Relaxed structures: Fd-3m YNi2(110) on Pn-3m Cu2O(110)

2 cells of YNi2(110) on 3 of Cu2O(110), with [001] along [1-11]; the film is strained by +3.4% and +3.4% in the plane and −2.4% along its normal. The learned potential PET-MAD placed the film on the substrate, for up to three pairs of terminations. DFT then relaxed up to 6 Å on each side of the interface, with the rest of the substrate held and the rest of the film rigid, and the same atoms of each slab alone.

The interface (96 Cu, 40 Ni, 48 O and 20 Y atoms), relaxed in r2SCAN+rVV10:
204
Lattice="4.2398 5.996 0 -8.4796 5.996 0 0 0 48" pbc="T T F"
Cu -2.422 3.002 6.649
Cu 1.818 3.002 6.649
Cu -2.422 8.998 6.649
O -4.191 3.002 7.301
O 0.049 3.002 7.301
O -6.235 6.001 7.331
O -1.995 6.001 7.331
O 2.245 6.001 7.331
O -4.191 8.998 7.301
Cu -0.877 1.411 7.46
Cu -5.115 4.595 7.464
Cu -0.875 4.595 7.464
Cu -5.117 7.407 7.46
Cu -0.877 7.407 7.46
Cu -5.115 10.591 7.464
Cu -7.337 6.001 8.778
Cu -3.097 6.001 8.778
Cu 1.143 6.001 8.778
Cu -3.316 2.997 8.964
Cu 0.923 2.997 8.964
Cu -3.316 8.993 8.964
Cu -1 1.518 10.321
O -2.087 3.004 10.344
Cu -5.236 4.486 10.315
Cu -0.996 4.486 10.315
O -8.429 6.001 10.278
O -4.189 6.001 10.278
O 0.05 6.001 10.278
Cu -5.24 7.514 10.321
Cu -1 7.514 10.321
O -6.327 9 10.344
O -2.087 9 10.344
Cu -5.236 10.482 10.315
Cu -3.18 2.998 11.8
Cu 1.06 2.998 11.8
Cu -7.42 5.996 11.8
Cu -3.18 5.996 11.8
Cu 1.06 5.996 11.8
Cu -3.18 8.994 11.8
Cu -1.06 1.499 13.299
O -4.24 2.998 13.299
O 0 2.998 13.299
Cu -5.3 4.497 13.299
Cu -1.06 4.497 13.299
Cu 3.18 4.497 13.299
O -6.36 5.996 13.299
O -2.12 5.996 13.299
O 2.12 5.996 13.299
Cu -5.3 7.495 13.299
Cu -1.06 7.495 13.299
O -4.24 8.994 13.299
Cu -3.18 2.998 14.798
Cu 1.06 2.998 14.798
Cu -7.42 5.996 14.798
Cu -3.18 5.996 14.798
Cu 1.06 5.996 14.798
Cu -3.18 8.994 14.798
O 0 0 16.297
Cu -1.06 1.499 16.297
O -2.12 2.998 16.297
O 2.12 2.998 16.297
Cu -5.3 4.497 16.297
Cu -1.06 4.497 16.297
Cu 3.18 4.497 16.297
O -4.24 5.996 16.297
O 0 5.996 16.297
Cu -5.3 7.495 16.297
Cu -1.06 7.495 16.297
O -2.12 8.994 16.297
Cu -3.18 2.998 17.796
Cu 1.06 2.998 17.796
Cu -7.42 5.996 17.796
Cu -3.18 5.996 17.796
Cu 1.06 5.996 17.796
Cu -3.18 8.994 17.796
Cu -1.06 1.499 19.295
O -4.24 2.998 19.295
O 0 2.998 19.295
Cu -5.3 4.497 19.295
Cu -1.06 4.497 19.295
Cu 3.18 4.497 19.295
O -6.36 5.996 19.295
O -2.12 5.996 19.295
O 2.12 5.996 19.295
Cu -5.3 7.495 19.295
Cu -1.06 7.495 19.295
O -4.24 8.994 19.295
Cu -3.18 2.998 20.794
Cu 1.06 2.998 20.794
Cu -7.42 5.996 20.794
Cu -3.18 5.996 20.794
Cu 1.06 5.996 20.794
Cu -3.18 8.994 20.794
O 0 0 22.293
Cu -1.06 1.499 22.293
O -2.12 2.998 22.293
O 2.12 2.998 22.293
Cu -5.3 4.497 22.293
Cu -1.06 4.497 22.293
Cu 3.18 4.497 22.293
O -4.24 5.996 22.293
O 0 5.996 22.293
Cu -5.3 7.495 22.293
Cu -1.06 7.495 22.293
O -2.12 8.994 22.293
Cu -3.18 2.998 23.791
Cu 1.06 2.998 23.791
Cu -7.42 5.996 23.791
Cu -3.18 5.996 23.791
Cu 1.06 5.996 23.791
Cu -3.18 8.994 23.791
Cu -5.284 4.529 25.012
Cu -1.211 1.376 25.225
O -0.088 2.881 25.202
Cu -1.098 4.432 25.205
O -2.05 6.006 25.227
O -6.304 6.07 25.228
Cu -1.002 7.518 25.204
O -4.203 3.042 25.292
Cu 3.057 4.454 25.335
Cu -5.196 7.561 25.251
O -4.156 9.098 25.348
O 1.891 5.89 25.429
Cu -7.583 5.895 26.562
Cu -2.775 9.259 26.642
Cu -3.013 2.565 26.769
Cu 0.926 2.72 26.758
Cu -2.999 6.733 26.783
Cu 0.631 5.9 26.854
Cu -4.225 4.808 27.264
Cu -1.266 3.849 27.747
Cu -1.19 1.455 27.804
O 3.774 5.667 27.771
Cu -5.089 7.04 27.782
O -1.314 9.517 27.819
O -0.769 5.764 28.143
Cu -0.965 7.675 28.079
O -6.445 8.381 28.186
Cu -5.507 10.018 28.263
Cu -3.489 8.455 28.906
Cu 0.208 4.69 29.55
Y -2.724 5.83 29.614
Cu 4.09 5.888 29.638
Y -5.649 4.393 29.824
O -3.504 3.901 30.228
O -4.979 6.431 30.18
Y -6.625 7.926 30.308
Y -1.903 2.467 30.422
Ni -4.204 9.726 30.797
Ni 2.155 5.086 30.895
Ni -0.014 6.644 30.945
Ni -2.112 8.062 30.918
Ni 0.042 4.247 31.886
Ni -4.306 7.26 31.919
Ni -4.217 11.954 31.943
Ni 0.032 8.927 31.977
Y -1.652 6.466 33.015
Y -2.619 9.645 33.007
Ni 0.003 2.108 33.074
Y 1.601 6.613 33.09
Y -5.828 9.554 33.086
Ni -2.09 3.544 33.179
Ni -4.256 5.094 33.221
Ni -6.371 6.623 33.181
Ni 0.015 4.351 34.311
Ni -4.194 7.386 34.307
Ni -0.043 8.789 34.326
Ni -4.256 11.816 34.327
Y -1.575 2.114 35.542
Y -5.815 5.112 35.542
Y -2.671 5.063 35.542
Ni 2.114 5.084 35.543
Ni 0.001 6.586 35.543
Y -6.911 8.061 35.542
Ni -2.126 8.082 35.543
Ni -4.239 9.584 35.543
Ni -0.012 4.33 36.733
Ni -4.252 7.328 36.733
Ni 0.003 8.845 36.731
Ni -4.237 11.843 36.731
Ni -0.001 2.09 38.019
Ni -2.125 3.59 38.021
Ni -4.241 5.088 38.019
Ni -6.364 6.588 38.021
Y -1.594 6.581 37.987
Y 1.592 6.593 37.987
Y -5.834 9.579 37.987
Y -2.648 9.591 37.987
Ni -0.034 4.295 39.13
Ni -4.274 7.293 39.13
Ni 0.027 8.881 39.128
Ni -4.213 11.879 39.128
Ni 2.116 5.09 40.265
Ni -0.002 6.586 40.264
Ni -2.123 8.088 40.265
Ni -4.242 9.584 40.264
Y -1.674 1.971 40.741
Y -5.914 4.969 40.741
Y -2.568 5.206 40.744
Y -6.807 8.204 40.744
Ni 0.023 4.373 41.373
Ni -4.216 7.371 41.373
Ni -0.025 8.804 41.369
Ni -4.264 11.802 41.369

The strained slab of Fd-3m YNi2(110) alone (40 Ni and 20 Y atoms), relaxed in r2SCAN+rVV10:
60
Lattice="4.2398 5.996 0 -8.4796 5.996 0 0 0 24" pbc="T T F"
Y -1.686 1.937 6.638
Y -5.926 4.935 6.638
Y -2.514 5.263 6.64
Y -6.754 8.26 6.64
Ni 2.14 5.099 6.981
Ni 0.02 6.598 6.981
Ni -2.1 8.097 6.981
Ni -4.22 9.596 6.981
Ni -0.024 4.288 7.816
Ni -4.264 7.286 7.816
Ni 0.064 8.91 7.815
Ni -4.176 11.908 7.815
Ni 0.019 2.102 9.012
Ni -2.101 3.601 9.012
Ni -4.22 5.1 9.012
Ni -6.34 6.599 9.012
Y -1.549 6.627 9.199
Y 1.591 6.57 9.198
Y -5.789 9.625 9.199
Y -2.649 9.568 9.198
Ni -0.008 4.312 10.299
Ni -4.248 7.31 10.299
Ni 0.047 8.886 10.299
Ni -4.193 11.884 10.299
Y -1.553 2.128 11.546
Y -5.793 5.126 11.546
Y -2.648 5.077 11.546
Ni 2.137 5.098 11.546
Ni 0.024 6.599 11.546
Y -6.888 8.075 11.546
Ni -2.103 8.096 11.546
Ni -4.216 9.597 11.546
Ni 0.011 4.344 12.737
Ni -4.229 7.342 12.737
Ni 0.025 8.859 12.735
Ni -4.215 11.857 12.735
Ni 0.021 2.104 14.022
Ni -2.102 3.603 14.025
Ni -4.218 5.102 14.022
Ni -6.342 6.601 14.025
Y -1.571 6.595 13.991
Y 1.615 6.607 13.991
Y -5.811 9.593 13.991
Y -2.625 9.605 13.991
Ni -0.011 4.309 15.133
Ni -4.251 7.306 15.133
Ni 0.049 8.895 15.132
Ni -4.191 11.893 15.132
Ni 2.139 5.103 16.269
Ni 0.021 6.6 16.268
Ni -2.101 8.101 16.269
Ni -4.219 9.598 16.268
Y -1.651 1.985 16.744
Y -5.891 4.983 16.744
Y -2.545 5.219 16.747
Y -6.785 8.217 16.747
Ni 0.046 4.387 17.376
Ni -4.194 7.385 17.376
Ni -0.002 8.818 17.373
Ni -4.242 11.816 17.373

The interface (96 Cu, 40 Ni, 48 O and 20 Y atoms), relaxed in r2SCAN+rVV10:
204
Lattice="4.2398 5.996 0 -8.4796 5.996 0 0 0 48" pbc="T T F"
Cu -2.422 3.002 6.662
Cu 1.818 3.002 6.662
Cu -2.422 8.998 6.662
O -4.191 3.002 7.315
O 0.049 3.002 7.315
O -6.235 6.001 7.344
O -1.995 6.001 7.344
O 2.245 6.001 7.344
O -4.191 8.998 7.315
Cu -0.877 1.411 7.473
Cu -5.115 4.595 7.477
Cu -0.875 4.595 7.477
Cu -5.117 7.407 7.473
Cu -0.877 7.407 7.473
Cu -5.115 10.591 7.477
Cu -7.337 6.001 8.791
Cu -3.097 6.001 8.791
Cu 1.143 6.001 8.791
Cu -3.316 2.997 8.978
Cu 0.923 2.997 8.978
Cu -3.316 8.993 8.978
Cu -1 1.518 10.334
Cu -5.236 4.486 10.329
Cu -0.996 4.486 10.329
O -8.429 6.001 10.291
O -4.189 6.001 10.291
O 0.05 6.001 10.291
Cu -5.24 7.514 10.334
Cu -1 7.514 10.334
Cu -5.236 10.482 10.329
O -2.087 3.004 10.358
O -6.327 9 10.358
O -2.087 9 10.358
Cu -3.18 2.998 11.813
Cu 1.06 2.998 11.813
Cu -7.42 5.996 11.813
Cu -3.18 5.996 11.813
Cu 1.06 5.996 11.813
Cu -3.18 8.994 11.813
Cu -1.06 1.499 13.312
O -4.24 2.998 13.312
O 0 2.998 13.312
Cu -5.3 4.497 13.312
Cu -1.06 4.497 13.312
Cu 3.18 4.497 13.312
O -6.36 5.996 13.312
O -2.12 5.996 13.312
O 2.12 5.996 13.312
Cu -5.3 7.495 13.312
Cu -1.06 7.495 13.312
O -4.24 8.994 13.312
Cu -3.18 2.998 14.811
Cu 1.06 2.998 14.811
Cu -7.42 5.996 14.811
Cu -3.18 5.996 14.811
Cu 1.06 5.996 14.811
Cu -3.18 8.994 14.811
O 0 0 16.31
Cu -1.06 1.499 16.31
O -2.12 2.998 16.31
O 2.12 2.998 16.31
Cu -5.3 4.497 16.31
Cu -1.06 4.497 16.31
Cu 3.18 4.497 16.31
O -4.24 5.996 16.31
O 0 5.996 16.31
Cu -5.3 7.495 16.31
Cu -1.06 7.495 16.31
O -2.12 8.994 16.31
Cu -3.18 2.998 17.809
Cu 1.06 2.998 17.809
Cu -7.42 5.996 17.809
Cu -3.18 5.996 17.809
Cu 1.06 5.996 17.809
Cu -3.18 8.994 17.809
Cu -1.06 1.499 19.308
O -4.24 2.998 19.308
O 0 2.998 19.308
Cu -5.3 4.497 19.308
Cu -1.06 4.497 19.308
Cu 3.18 4.497 19.308
O -6.36 5.996 19.308
O -2.12 5.996 19.308
O 2.12 5.996 19.308
Cu -5.3 7.495 19.308
Cu -1.06 7.495 19.308
O -4.24 8.994 19.308
Cu -3.18 2.998 20.807
Cu 1.06 2.998 20.807
Cu -7.42 5.996 20.807
Cu -3.18 5.996 20.807
Cu 1.06 5.996 20.807
Cu -3.18 8.994 20.807
O 0 0 22.306
Cu -1.06 1.499 22.306
O -2.12 2.998 22.306
O 2.12 2.998 22.306
Cu -5.3 4.497 22.306
Cu -1.06 4.497 22.306
Cu 3.18 4.497 22.306
O -4.24 5.996 22.306
O 0 5.996 22.306
Cu -5.3 7.495 22.306
Cu -1.06 7.495 22.306
O -2.12 8.994 22.306
Cu -3.18 2.998 23.805
Cu 1.06 2.998 23.805
Cu -7.42 5.996 23.805
Cu -3.18 5.996 23.805
Cu 1.06 5.996 23.805
Cu -3.18 8.994 23.805
Cu -5.259 4.459 24.87
O -6.236 6.087 25.146
O 0.058 2.986 25.342
Cu -1.107 4.44 25.305
Cu 3.136 4.645 25.305
Cu -1.111 7.452 25.348
Cu -5.299 7.73 25.301
O -0.015 8.926 25.254
O -4.176 9.214 25.32
Cu -1.13 1.529 25.378
O -2.189 5.95 25.385
O 1.942 6.047 25.42
Cu -7.659 6.085 26.465
Cu -2.767 9.511 26.569
Cu -3.204 2.501 26.815
Cu -5.045 5.878 26.882
Cu 0.767 5.857 26.913
Cu 0.804 3.196 27.083
Cu -2.589 6.118 27.222
O -5.558 4.131 27.572
Cu -4.161 7.957 27.721
Cu -1.509 3.756 27.801
Cu -1.598 1.2 28.043
Cu -6.346 7.451 28.016
O -0.058 0.069 28.105
Cu -0.932 8.233 28.163
O -0.223 5.135 28.333
Cu -4.141 10.162 28.672
O 1.371 3.01 28.968
O -3.03 6.229 29.059
Ni -3.114 2.607 29.297
Y -4.773 4.925 29.405
Cu 1.566 5.025 29.474
Ni -7.397 6.137 29.662
Cu -2.855 8.219 29.651
Y -1.201 5.872 30.151
Y -0.311 2.531 30.322
O -2.043 3.847 30.289
Y -5.537 8.494 30.552
Ni -0.754 8.523 30.845
Ni 3.433 5.548 30.946
Ni 1.387 6.962 30.941
Ni -2.97 10.157 30.93
Ni -2.818 3.38 31.957
Ni 1.366 4.786 31.974
Ni -7.084 6.42 31.973
Ni -2.855 7.94 32.089
Y -5.379 4.307 32.937
Y -1.283 1.156 33.149
Ni 1.336 2.613 33.114
Y -0.259 7.136 33.136
Ni -0.751 4.129 33.168
Ni -2.826 5.679 33.198
Ni -4.977 7.179 33.185
Y -4.428 10.117 33.197
Ni -2.92 3.363 34.353
Ni 1.344 4.853 34.374
Ni -7.126 6.397 34.374
Ni -2.872 7.872 34.431
Y -0.218 2.65 35.59
Y -4.458 5.647 35.59
Y -1.314 5.598 35.59
Ni 3.471 5.62 35.59
Ni 1.358 7.121 35.59
Y -5.554 8.596 35.59
Ni -0.768 8.617 35.59
Ni -2.882 10.119 35.59
Ni -2.874 3.393 36.767
Ni 1.343 4.858 36.83
Ni -7.113 6.391 36.767
Ni -2.897 7.856 36.83
Y -1.294 1.127 37.987
Y -5.533 4.125 37.987
Y -0.228 7.13 37.991
Y -4.468 10.128 37.991
Ni 1.354 2.638 38.083
Ni -0.754 4.127 38.085
Ni -2.886 5.636 38.083
Ni -4.993 7.125 38.085
Ni -2.854 3.418 39.149
Ni -7.094 6.416 39.149
Ni 1.307 4.806 39.343
Ni -2.933 7.804 39.343
Ni 3.485 5.623 40.224
Ni 1.354 7.132 40.223
Ni -0.755 8.621 40.224
Ni -2.886 10.129 40.223
Y -1.239 5.696 40.578
Y -5.478 8.694 40.578
Y -0.373 2.422 40.714
Y -4.613 5.42 40.714
Ni -2.882 3.373 41.385
Ni -7.122 6.371 41.385

The strained slab of Fd-3m YNi2(110) alone (40 Ni and 20 Y atoms), relaxed in r2SCAN+rVV10:
60
Lattice="4.2398 5.996 0 -8.4796 5.996 0 0 0 25.6" pbc="T T F"
Ni -2.907 3.341 6.972
Ni -7.147 6.339 6.972
Y -0.387 2.407 7.712
Y -4.63 5.402 7.713
Y -1.268 5.662 7.845
Y -5.505 8.658 7.847
Ni 3.478 5.616 8.18
Ni 1.348 7.123 8.18
Ni -0.762 8.613 8.18
Ni -2.892 10.12 8.181
Ni 1.306 4.804 9.072
Ni -2.934 7.802 9.072
Ni -2.861 3.409 9.211
Ni -7.1 6.407 9.211
Ni 1.344 2.633 10.306
Ni -0.755 4.117 10.306
Ni -2.896 5.631 10.306
Ni -4.995 7.115 10.306
Y -1.3 1.119 10.43
Y -5.541 4.113 10.431
Y -0.23 7.126 10.409
Y -4.471 10.127 10.41
Ni -2.871 3.396 11.597
Ni 1.339 4.853 11.579
Ni -7.11 6.394 11.597
Ni -2.901 7.851 11.579
Y -0.219 2.65 12.81
Y -4.459 5.648 12.81
Y -1.315 5.598 12.81
Ni 3.471 5.62 12.811
Ni 1.358 7.121 12.811
Y -5.554 8.597 12.81
Ni -0.769 8.618 12.811
Ni -2.882 10.119 12.811
Ni -2.874 3.394 13.988
Ni -7.114 6.391 13.988
Ni 1.342 4.859 14.05
Ni -2.898 7.857 14.05
Y -1.294 1.127 15.207
Y -5.534 4.125 15.207
Y -0.229 7.131 15.212
Y -4.468 10.129 15.212
Ni 1.353 2.639 15.304
Ni -0.754 4.128 15.306
Ni -2.886 5.637 15.304
Ni -4.994 7.125 15.306
Ni -2.855 3.418 16.369
Ni -7.095 6.417 16.369
Ni 1.306 4.806 16.563
Ni -2.933 7.804 16.563
Ni 3.484 5.623 17.445
Ni 1.353 7.132 17.443
Ni -0.756 8.621 17.445
Ni -2.886 10.13 17.443
Y -1.239 5.696 17.799
Y -5.479 8.694 17.799
Y -0.374 2.422 17.935
Y -4.614 5.42 17.935
Ni -2.883 3.374 18.605
Ni -7.123 6.372 18.605

The interface (96 Cu, 40 Ni, 48 O and 20 Y atoms), relaxed in r2SCAN+rVV10:
204
Lattice="4.2398 5.996 0 -8.4796 5.996 0 0 0 48" pbc="T T F"
Cu -2.422 3.002 6.698
Cu 1.818 3.002 6.698
Cu -2.422 8.998 6.698
O -4.191 3.002 7.351
O 0.049 3.002 7.351
O -6.235 6.001 7.38
O -1.995 6.001 7.38
O 2.245 6.001 7.38
O -4.191 8.998 7.351
Cu -0.877 1.411 7.509
Cu -5.115 4.595 7.513
Cu -0.875 4.595 7.513
Cu -5.117 7.407 7.509
Cu -0.877 7.407 7.509
Cu -5.115 10.591 7.513
Cu -7.337 6.001 8.827
Cu -3.097 6.001 8.827
Cu 1.143 6.001 8.827
Cu -3.316 2.997 9.013
Cu 0.923 2.997 9.013
Cu -3.316 8.993 9.013
O -8.429 6.001 10.327
O -4.189 6.001 10.327
O 0.05 6.001 10.327
Cu -1 1.518 10.37
O -2.087 3.004 10.393
Cu -5.236 4.486 10.364
Cu -0.996 4.486 10.364
Cu -5.24 7.514 10.37
Cu -1 7.514 10.37
O -6.327 9 10.393
O -2.087 9 10.393
Cu -5.236 10.482 10.364
Cu -3.18 2.998 11.849
Cu 1.06 2.998 11.849
Cu -7.42 5.996 11.849
Cu -3.18 5.996 11.849
Cu 1.06 5.996 11.849
Cu -3.18 8.994 11.849
Cu -1.06 1.499 13.348
O -4.24 2.998 13.348
O 0 2.998 13.348
Cu -5.3 4.497 13.348
Cu -1.06 4.497 13.348
Cu 3.18 4.497 13.348
O -6.36 5.996 13.348
O -2.12 5.996 13.348
O 2.12 5.996 13.348
Cu -5.3 7.495 13.348
Cu -1.06 7.495 13.348
O -4.24 8.994 13.348
Cu -3.18 2.998 14.847
Cu 1.06 2.998 14.847
Cu -7.42 5.996 14.847
Cu -3.18 5.996 14.847
Cu 1.06 5.996 14.847
Cu -3.18 8.994 14.847
O 0 0 16.346
Cu -1.06 1.499 16.346
O -2.12 2.998 16.346
O 2.12 2.998 16.346
Cu -5.3 4.497 16.346
Cu -1.06 4.497 16.346
Cu 3.18 4.497 16.346
O -4.24 5.996 16.346
O 0 5.996 16.346
Cu -5.3 7.495 16.346
Cu -1.06 7.495 16.346
O -2.12 8.994 16.346
Cu -3.18 2.998 17.845
Cu 1.06 2.998 17.845
Cu -7.42 5.996 17.845
Cu -3.18 5.996 17.845
Cu 1.06 5.996 17.845
Cu -3.18 8.994 17.845
Cu -1.06 1.499 19.344
O -4.24 2.998 19.344
O 0 2.998 19.344
Cu -5.3 4.497 19.344
Cu -1.06 4.497 19.344
Cu 3.18 4.497 19.344
O -6.36 5.996 19.344
O -2.12 5.996 19.344
O 2.12 5.996 19.344
Cu -5.3 7.495 19.344
Cu -1.06 7.495 19.344
O -4.24 8.994 19.344
Cu -3.18 2.998 20.843
Cu 1.06 2.998 20.843
Cu -7.42 5.996 20.843
Cu -3.18 5.996 20.843
Cu 1.06 5.996 20.843
Cu -3.18 8.994 20.843
O 0 0 22.342
Cu -1.06 1.499 22.342
O -2.12 2.998 22.342
O 2.12 2.998 22.342
Cu -5.3 4.497 22.342
Cu -1.06 4.497 22.342
Cu 3.18 4.497 22.342
O -4.24 5.996 22.342
O 0 5.996 22.342
Cu -5.3 7.495 22.342
Cu -1.06 7.495 22.342
O -2.12 8.994 22.342
Cu -3.18 2.998 23.841
Cu 1.06 2.998 23.841
Cu -7.42 5.996 23.841
Cu -3.18 5.996 23.841
Cu 1.06 5.996 23.841
Cu -3.18 8.994 23.841
Cu 3.13 4.48 25.212
O -1.968 6.068 25.227
Cu -5.35 7.402 25.249
O -4.349 8.937 25.246
Cu -1.017 1.546 25.32
Cu -5.205 4.427 25.327
Cu -0.939 4.547 25.294
O -6.354 5.871 25.313
O 2.163 6.037 25.278
O 0.082 3.022 25.398
Cu -0.904 7.565 25.374
O -4.02 3.025 25.495
Cu -3.235 5.955 26.547
Cu -7.651 5.833 26.625
Cu 1.02 6.065 26.721
Cu -3.374 8.918 26.784
Cu -2.874 3.147 26.974
Cu 0.868 2.791 27.051
O -4.616 5.832 27.733
O 3.64 5.734 27.789
Cu -1.184 1.474 28.176
Cu 2.64 4.227 28.201
O -0.017 6.156 28.194
Cu -1.301 7.489 28.152
Cu -5.748 4.469 28.252
Cu -5.81 7.165 28.296
O -1.746 3.221 28.438
O -2.501 8.905 28.379
O 1.681 2.722 28.721
Cu -1.357 5.027 29.172
Cu -3.464 6.276 29.188
Cu -7.901 5.711 29.312
Cu 1.108 6.812 29.662
Ni -1.727 2.893 30.334
Y -3.584 8.851 30.274
Ni 2.753 4.75 30.511
Ni -5.772 5.76 30.478
Ni -1.426 7.14 30.569
Y 1.295 2.107 30.843
Y 0.1 5.069 31.634
Y -3.178 5.198 31.619
Ni 2.753 6.812 31.574
Ni -3.604 11.264 31.646
Ni 0.588 8.094 31.693
Ni -1.407 9.579 31.712
Ni -1.5 2.967 32.751
Ni 2.717 4.388 32.794
Ni -5.708 5.916 32.815
Ni -1.476 7.337 32.869
Y -3.241 9.501 33.76
Y 0.198 0.737 33.863
Ni 0.634 3.66 34.01
Ni -1.508 5.147 34.045
Y 1.266 6.695 34.012
Ni -5.77 8.137 33.975
Y -4.25 3.595 34.066
Ni -3.657 6.613 34.069
Ni -1.494 2.904 35.218
Ni 2.749 4.412 35.217
Ni -5.772 5.883 35.229
Ni -1.521 7.378 35.254
Y 1.159 2.177 36.414
Y 0.063 5.125 36.415
Y -3.081 5.175 36.414
Ni 2.735 6.648 36.415
Y -4.177 8.123 36.415
Ni 0.609 8.145 36.415
Ni -1.505 9.646 36.415
Ni -3.631 11.143 36.415
Ni -1.486 2.933 37.647
Ni -5.726 5.931 37.647
Ni 2.709 4.368 37.652
Ni -1.531 7.366 37.652
Y 0.07 0.632 38.761
Y -4.17 3.63 38.761
Y 1.159 6.669 38.76
Y -3.081 9.667 38.76
Ni 0.609 3.65 38.934
Ni -1.508 5.148 38.933
Ni -3.631 6.648 38.934
Ni -5.747 8.146 38.933
Ni -1.452 2.982 40.161
Ni 2.672 4.314 40.161
Ni -5.691 5.98 40.161
Ni -1.568 7.312 40.161
Ni 2.729 6.648 40.953
Ni 0.609 8.144 40.955
Ni -1.51 9.646 40.953
Ni -3.631 11.142 40.955
Y 1.036 1.998 41.328
Y -3.204 4.996 41.328
Y 0.189 5.296 41.326
Y -4.05 8.294 41.326

The strained slab of Fd-3m YNi2(110) alone (40 Ni and 20 Y atoms), relaxed in r2SCAN+rVV10:
60
Lattice="4.2398 5.996 0 -8.4796 5.996 0 0 0 24" pbc="T T F"
Ni -1.521 2.868 6.611
Ni 2.759 4.425 6.612
Ni -5.761 5.866 6.611
Ni -1.48 7.423 6.612
Y 1.08 2.05 7.316
Y -3.158 5.049 7.319
Y 0.158 5.242 7.319
Y -4.083 8.24 7.32
Ni 2.74 6.645 7.744
Ni 0.619 8.144 7.744
Ni -1.5 9.643 7.744
Ni -3.62 11.142 7.744
Ni -1.467 2.944 8.848
Ni 2.707 4.35 8.848
Ni -5.707 5.942 8.848
Ni -1.533 7.348 8.849
Y 0.094 0.654 10.027
Ni 0.62 3.647 9.992
Y -4.146 3.652 10.027
Ni -1.5 5.146 9.992
Ni -3.62 6.645 9.992
Y 1.147 6.64 10.028
Ni -5.74 8.144 9.992
Y -3.093 9.638 10.028
Ni -1.498 2.9 11.254
Ni 2.737 4.393 11.255
Ni -5.738 5.898 11.254
Ni -1.503 7.391 11.255
Y 1.168 2.173 12.451
Y 0.072 5.122 12.452
Y -3.072 5.171 12.451
Ni 2.744 6.644 12.452
Y -4.167 8.12 12.452
Ni 0.618 8.141 12.452
Ni -1.495 9.642 12.452
Ni -3.622 11.139 12.452
Ni -1.477 2.929 13.684
Ni 2.718 4.365 13.689
Ni -5.717 5.927 13.684
Ni -1.522 7.363 13.689
Y 0.079 0.629 14.798
Y -4.161 3.627 14.798
Y 1.168 6.665 14.797
Y -3.072 9.663 14.797
Ni 0.618 3.647 14.971
Ni -1.499 5.144 14.97
Ni -3.622 6.645 14.971
Ni -5.738 8.142 14.97
Ni -1.442 2.978 16.198
Ni 2.682 4.311 16.198
Ni -5.682 5.976 16.198
Ni -1.558 7.309 16.198
Ni 2.739 6.645 16.99
Ni 0.618 8.14 16.992
Ni -1.501 9.643 16.99
Ni -3.622 11.138 16.992
Y 1.045 1.994 17.365
Y -3.194 4.992 17.365
Y 0.199 5.293 17.363
Y -4.041 8.29 17.363
